Relaxed surfaces of Mn5GeSi2 (Cmcm)

Miller indices refer to the conventional cell with roughly a = 12.1 Å, b = 7.0 Å, c = 4.9 Å. A slab's termination, or an adsorbate's site, needn't be the most stable one. Unless it was free, the lattice is the bulk crystal's, which may come from another functional.

A (001) slab (12 Ge, 60 Mn and 24 Si atoms, net moment 185.2 μB), relaxed in r2SCAN+rVV10:
96
Lattice="6.9939 0 0 0 12.1706 0 0 0 28.8588" pbc="T T F"
Mn 3.521 2.133 6.959
Mn 0.024 3.952 6.959
Ge 6.238 6.116 7.995
Ge 2.741 12.14 7.995
Si 5.616 2.392 8.277
Si 2.119 3.693 8.277
Si 2.098 8.49 8.419
Si 5.595 9.766 8.419
Mn 0.889 1.557 8.529
Mn 4.386 4.528 8.529
Mn 1.81 6.093 8.47
Mn 4.335 7.623 8.53
Mn 0.838 10.633 8.53
Mn 5.307 12.163 8.47
Mn 6.962 8.084 9.402
Mn 3.465 10.172 9.402
Mn 3.487 2.049 9.557
Mn 6.984 4.036 9.557
Ge 4.218 -0.001 10.792
Mn 6.159 1.52 10.821
Si 1.408 2.429 10.843
Si 4.905 3.656 10.843
Mn 2.662 4.566 10.821
Ge 0.721 6.086 10.792
Mn 5.166 6.091 10.768
Si 4.913 8.534 10.792
Si 1.416 9.722 10.792
Mn 1.669 12.165 10.768
Mn 2.678 7.598 10.88
Mn 6.175 10.658 10.88
Mn 3.499 2.065 12.025
Mn 0.002 4.021 12.025
Mn 0.003 8.154 11.95
Mn 3.5 10.102 11.95
Ge 2.765 0 13.211
Mn 5.35 0.003 13.215
Mn 0.828 1.513 13.226
Si 5.587 2.433 13.236
Si 2.09 3.653 13.236
Mn 4.325 4.573 13.226
Mn 1.853 6.082 13.215
Ge 6.262 6.085 13.211
Mn 4.328 7.597 13.209
Si 2.089 8.516 13.207
Si 5.586 9.74 13.207
Mn 0.831 10.659 13.209
Mn -0.001 8.15 14.391
Mn 3.496 10.106 14.391
Mn 3.497 2.065 14.468
Mn 0.001 4.02 14.468
Ge 4.228 0 15.648
Ge 0.732 6.086 15.648
Mn 5.14 6.088 15.644
Mn 2.669 7.598 15.632
Si 4.904 8.518 15.623
Si 1.407 9.738 15.623
Mn 6.166 10.658 15.632
Mn 1.643 12.167 15.644
Mn 6.162 1.511 15.65
Si 1.408 2.431 15.652
Si 4.905 3.655 15.652
Mn 2.665 4.574 15.65
Mn 6.992 8.15 16.834
Mn 3.495 10.106 16.834
Mn 3.494 2.069 16.909
Mn 6.991 4.016 16.909
Mn 0.819 1.513 17.979
Mn 4.316 4.573 17.979
Mn 4.332 7.605 18.038
Si 2.088 8.515 18.016
Si 5.585 9.741 18.016
Mn 0.835 10.651 18.038
Ge 2.776 0.001 18.067
Mn 5.324 0.005 18.091
Si 5.578 2.449 18.067
Si 2.081 3.636 18.067
Mn 1.827 6.08 18.091
Ge 6.273 6.085 18.067
Mn 0.01 8.135 19.302
Mn 3.507 10.121 19.302
Mn 3.529 1.999 19.457
Mn 0.032 4.086 19.457
Mn 6.156 1.538 20.328
Mn 2.659 4.547 20.328
Mn 2.608 7.642 20.33
Mn 6.105 10.613 20.33
Mn 1.687 0.007 20.389
Si 1.399 2.405 20.44
Si 4.896 3.681 20.44
Mn 5.184 6.078 20.389
Si 4.874 8.478 20.581
Si 1.377 9.778 20.581
Ge 4.253 0.03 20.864
Ge 0.756 6.055 20.864
Mn 6.97 8.218 21.9
Mn 3.473 10.037 21.9

A (001) slab (6 Ge, 30 Mn and 12 Si atoms, net moment 91.6 μB), relaxed in r2SCAN+rVV10 with the first 16 atoms held:
48
Lattice="6.9939 0 0 -3.4969 6.0853 0 0 0 27.6439" pbc="T T F"
Mn 3.497 2.065 12
Mn 0 4.02 12
Ge 2.764 0 13.215
Mn 5.354 0 13.215
Mn 0.829 1.517 13.215
Si 5.587 2.43 13.215
Si 2.09 3.656 13.215
Mn 4.326 4.568 13.215
Mn 3.497 2.065 14.429
Mn 0 4.02 14.429
Mn 1.64 0 15.644
Ge 4.23 0 15.644
Mn -0.829 1.517 15.644
Si 1.407 2.43 15.644
Si -2.09 3.656 15.644
Mn 2.668 4.568 15.644
Mn 3.541 2.184 6.954
Mn 0.044 3.901 6.954
Ge 2.717 0 7.905
Si 5.616 2.393 8.28
Si 2.119 3.693 8.28
Mn 5.281 0 8.46
Mn 0.879 1.57 8.522
Mn 4.376 4.515 8.522
Mn 3.488 2.031 9.53
Mn -0.009 4.054 9.53
Mn 1.676 0 10.74
Ge 4.219 0 10.793
Mn -0.834 1.524 10.802
Si 1.408 2.434 10.812
Si -2.089 3.652 10.812
Mn 2.663 4.561 10.802
Mn 3.496 2.066 16.887
Mn -0.001 4.019 16.887
Mn 5.338 0 18.047
Mn 0.821 1.508 17.974
Si 5.577 2.447 18.044
Si 2.081 3.638 18.044
Mn 4.318 4.577 17.974
Ge 2.78 0 18.053
Mn 3.514 2.021 19.422
Mn 0.017 4.064 19.422
Mn -0.846 1.532 20.309
Mn 2.651 4.553 20.309
Mn 1.679 0 20.364
Si 1.391 2.407 20.428
Si -2.106 3.679 20.428
Ge 4.255 0 20.682

A (100) slab (4 Ge, 20 Mn and 8 Si atoms, net moment 62.4 μB), relaxed in r2SCAN+rVV10 with the first 12 atoms held:
32
Lattice="4.8596 0 0 0 6.9939 0 0 0 24.9334" pbc="T T F"
Mn 3.645 2.668 10.191
Mn 1.215 4.326 10.191
Ge 3.645 0.733 11.708
Mn 1.215 1.857 11.708
Mn 3.645 5.136 11.708
Ge 1.215 6.261 11.708
Mn 3.645 2.668 13.225
Mn 1.215 4.326 13.225
Mn 0 0 13.773
Mn 2.43 0 13.773
Si 1.215 2.09 14.138
Si 3.645 4.904 14.138
Mn 1.215 0.897 7.163
Mn 3.645 6.097 7.163
Mn 0 3.497 7.682
Mn 2.43 3.497 7.682
Si 3.645 1.396 7.914
Si 1.215 5.598 7.914
Si 1.215 2.101 9.301
Si 3.645 4.893 9.301
Mn 0 0 9.624
Mn 2.43 0 9.624
Si 3.645 1.386 15.362
Si 1.215 5.608 15.362
Mn 0 3.497 15.765
Mn 2.43 3.497 15.765
Mn 1.215 0.873 16.281
Mn 3.645 6.121 16.281
Mn 3.645 1.618 17.767
Mn 1.215 5.376 17.767
Ge 1.215 2.719 17.956
Ge 3.645 4.275 17.956

A (110) slab (4 Ge, 20 Mn and 8 Si atoms, net moment 61.7 μB), relaxed in r2SCAN+rVV10:
32
Lattice="4.8596 0 0 0 7.0185 0 0 0 25.2049" pbc="T T F"
Ge 1.215 4.968 6.994
Si 3.645 2.068 7.09
Mn 0.005 0.039 7.579
Mn 2.425 0.039 7.579
Mn 1.215 2.638 7.961
Mn 3.645 4.357 8.02
Mn 3.645 1.811 9.548
Si 3.645 6.31 9.549
Si 1.215 0.76 9.564
Mn 1.215 5.247 9.585
Mn 1.215 2.721 10.994
Mn 3.645 4.436 11.054
Mn 0 7.016 11.566
Mn 2.43 7.016 11.566
Ge 3.645 2.161 11.97
Si 1.215 4.936 11.989
Ge 1.215 1.423 13.235
Si 3.645 5.666 13.216
Mn 0 3.586 13.639
Mn 2.429 3.586 13.639
Mn 3.645 0.862 14.211
Mn 1.215 6.166 14.151
Si 3.645 2.823 15.64
Mn 3.645 5.355 15.62
Mn 1.215 1.772 15.657
Si 1.215 4.292 15.656
Mn 3.645 0.946 17.244
Mn 1.215 6.245 17.185
Mn 2.434 3.544 17.626
Mn 4.855 3.544 17.626
Si 1.215 1.515 18.115
Ge 3.645 5.633 18.211

A (111) slab (6 Ge, 30 Mn and 12 Si atoms, net moment 93 μB), relaxed in r2SCAN+rVV10:
48
Lattice="7.0185 0 0 -3.4846 7.7709 0 0 0 25.5383" pbc="T T F"
Mn -0.688 6.493 7.439
Mn 3.422 7.612 7.598
Si 5.702 1.998 7.749
Si 4.225 5.36 7.984
Ge 2.065 1.005 8.223
Mn 3.598 2.961 8.157
Mn 1.734 5.516 8.176
Mn 4.392 0.294 9.061
Mn -0.956 4.18 9.065
Ge 1.35 3.415 9.367
Mn -0.017 1.351 9.63
Mn -1.72 6.888 10.008
Si 2.815 6.863 9.98
Mn 3.522 4.494 10.196
Si 4.876 2.455 10.294
Mn 2.64 1.707 10.898
Mn 0.801 5.756 10.852
Mn -0.05 2.916 11.473
Si -1.425 4.961 11.458
Si 0.674 0.604 11.848
Mn 5.204 0.617 11.824
Mn 3.528 6.026 12.14
Ge 2.103 3.968 12.173
Mn -0.892 7.214 12.746
Mn 4.376 3.249 12.792
Mn -0.043 4.437 13.399
Ge 1.381 6.495 13.365
Si -0.723 2.089 13.69
Mn 1.765 2.075 13.714
Si -2.109 5.502 14.08
Mn 3.535 7.547 14.065
Mn 4.33 0.985 14.641
Mn 2.684 4.707 14.686
Si 2.094 0.237 15.245
Mn -0.038 5.969 15.342
Mn 5.205 3.575 15.531
Si 0.669 3.6 15.558
Mn -0.032 1.341 15.909
Ge 2.135 7.048 16.171
Mn 2.578 2.398 16.478
Mn -2.578 6.283 16.473
Ge 4.904 1.687 17.315
Mn 1.751 4.947 17.362
Mn -0.114 7.502 17.382
Si -0.74 5.103 17.554
Si 1.267 0.694 17.789
Mn 0.063 2.851 17.94
Mn 4.173 3.97 18.099

A (100) slab (8 Ge, 40 Mn and 16 Si atoms, net moment 124.9 μB), relaxed in r2SCAN+rVV10:
64
Lattice="4.8596 0 0 0 13.9877 0 0 0 26.4506" pbc="T T F"
Ge 1.215 9.667 6.943
Ge 3.645 11.315 6.943
Mn 3.645 8.787 7.198
Mn 1.215 12.195 7.198
Mn 1.215 0.822 8.662
Mn 3.645 6.172 8.662
Mn 1.215 7.926 8.693
Mn 3.645 13.055 8.693
Mn 0 3.497 9.15
Mn 2.43 3.497 9.15
Mn 0 10.491 9.19
Mn 2.43 10.491 9.19
Si 3.645 1.379 9.4
Si 1.215 5.615 9.4
Si 3.645 8.409 9.586
Si 1.215 12.572 9.586
Si 1.215 2.105 10.788
Si 3.645 4.889 10.788
Si 1.215 9.104 10.816
Si 3.645 11.878 10.816
Mn 2.438 0.015 11.146
Mn 4.852 0.015 11.146
Mn 0.008 6.979 11.146
Mn 2.422 6.979 11.146
Mn 3.645 2.644 11.649
Mn 1.215 4.35 11.649
Mn 3.645 9.654 11.745
Mn 1.215 11.327 11.745
Ge 3.645 0.769 13.225
Mn 1.215 1.918 13.225
Mn 3.645 5.075 13.225
Ge 1.215 6.225 13.225
Ge 3.645 7.689 13.225
Mn 1.215 8.814 13.225
Mn 3.645 12.168 13.225
Ge 1.215 13.292 13.225
Mn 3.645 9.654 14.706
Mn 1.215 11.327 14.706
Mn 3.645 2.644 14.801
Mn 1.215 4.35 14.801
Mn 2.438 0.015 15.304
Mn 4.852 0.015 15.304
Mn 0.008 6.979 15.304
Mn 2.422 6.979 15.304
Si 1.215 9.104 15.635
Si 3.645 11.878 15.635
Si 1.215 2.105 15.663
Si 3.645 4.889 15.663
Si 3.645 8.409 16.865
Si 1.215 12.572 16.865
Si 3.645 1.379 17.051
Si 1.215 5.615 17.051
Mn 0 3.497 17.301
Mn 2.43 3.497 17.301
Mn 0 10.491 17.26
Mn 2.43 10.491 17.26
Mn 1.215 0.822 17.788
Mn 3.645 6.172 17.788
Mn 1.215 7.926 17.758
Mn 3.645 13.055 17.758
Mn 3.645 8.787 19.252
Mn 1.215 12.195 19.252
Ge 1.215 9.667 19.508
Ge 3.645 11.315 19.508
